Relaxed structures from a DFT study of the aqueous oxidation of the Si-H bond of SiF3-H by peracetic acid; 3 further explicit waters, multistep oxidation

They can include metastable forms and fragments. Learned potentials proposed many of the starting structures.

The reactants' complex (2 C, 3 F, 11 H, 6 O and 1 Si atoms, singlet), relaxed in B3LYP-D4 in a continuum of water:
23
pbc="F F F"
F -3.356 0.107 2.861
Si -2.001 0.133 1.988
F -2.007 -1.319 1.327
F -2.337 1.256 0.903
H -0.935 0.409 2.932
O 0.006 0.228 0.549
O 1.092 -0.547 1.045
C 1.362 -1.613 0.25
C 2.44 -2.455 0.856
O 0.774 -1.834 -0.787
O -1.239 -0.34 -2.147
O -0.528 2.282 -2.503
O 0.993 2.422 -0.286
H -1.256 -0.859 -2.965
H 3.125 -2.779 0.06
H 2.985 -1.921 1.644
H 1.964 -3.35 1.288
H -0.56 -0.774 -1.586
H -1.342 2.808 -2.461
H -0.823 1.341 -2.411
H 0.439 2.501 -1.111
H 0.755 3.182 0.267
H 0.446 1.123 0.284

The products' complex (2 C, 3 F, 11 H, 6 O and 1 Si atoms, singlet), relaxed in B3LYP-D4 in a continuum of water:
23
pbc="F F F"
F 2.467 -1.475 -1.432
Si 1.126 -2.05 -0.722
F 1.969 -3.298 -0.004
F 0.17 -3.093 -1.518
H 1.001 -1.849 1.521
O 0.651 -1.392 0.739
O 0.7 1.725 -0.791
C 0.719 2.089 0.386
C 0.82 3.523 0.802
O 0.664 1.242 1.398
O -2.181 -1.137 1.21
O -2.353 -0.82 -1.48
O 0.206 -0.722 -1.578
H 0.638 0.29 1.101
H 0.769 4.182 -0.072
H 0.012 3.761 1.511
H 1.775 3.674 1.33
H -1.205 -1.198 1.168
H -2.359 -0.326 1.711
H -2.742 -1.609 -1.889
H -2.452 -0.947 -0.501
H -0.819 -0.793 -1.593
H 0.425 0.222 -1.296

An intermediate (2 C, 3 F, 11 H, 6 O and 1 Si atoms, singlet), relaxed in B3LYP-D4 in a continuum of water:
23
pbc="F F F"
F -3.243 0.095 2.227
Si -1.664 0.131 1.645
F -1.706 -1.461 1.27
F -1.034 0.331 3.14
H -1.977 1.26 0.747
O -0.043 0.305 0.859
O 0.966 -0.607 1.329
C 1.349 -1.491 0.393
C 2.42 -2.398 0.919
O 0.883 -1.536 -0.731
O -1.25 -0.371 -1.99
O -0.787 2.064 -2.302
O 0.942 2.397 -0.518
H -1.249 -0.857 -2.83
H 3.304 -2.3 0.27
H 2.688 -2.164 1.956
H 2.058 -3.434 0.847
H -0.502 -0.747 -1.462
H -1.594 2.568 -2.092
H -1.011 1.032 -2.197
H -0.069 2.286 -1.562
H 0.862 3.223 -0.014
H 0.657 1.674 0.099

An intermediate (2 C, 3 F, 11 H, 6 O and 1 Si atoms, singlet), relaxed in B3LYP-D4 in a continuum of water:
23
pbc="F F F"
F 1.754 1.193 0.789
Si 2.232 0.284 -0.601
F 2.596 -0.552 -2.019
F 2.017 -1.105 0.232
H 3.534 0.964 -0.594
O -0.172 0.937 2.585
O -0.335 -0.482 2.623
C -1.324 -0.927 1.814
C -1.518 -2.401 1.983
O -1.958 -0.206 1.07
O 0.128 0.298 -3.757
O -1.106 2.031 -0.272
O 0.822 0.898 -1.375
H -0.838 2.779 0.284
H -1.533 -2.868 0.988
H -2.502 -2.561 2.452
H -0.737 -2.851 2.607
H -0.099 -0.642 -3.852
H -0.679 0.778 -4.007
H -1.44 1.342 0.35
H 0.042 1.417 -0.887
H 0.556 0.632 -2.333
H 0.558 1.044 1.919
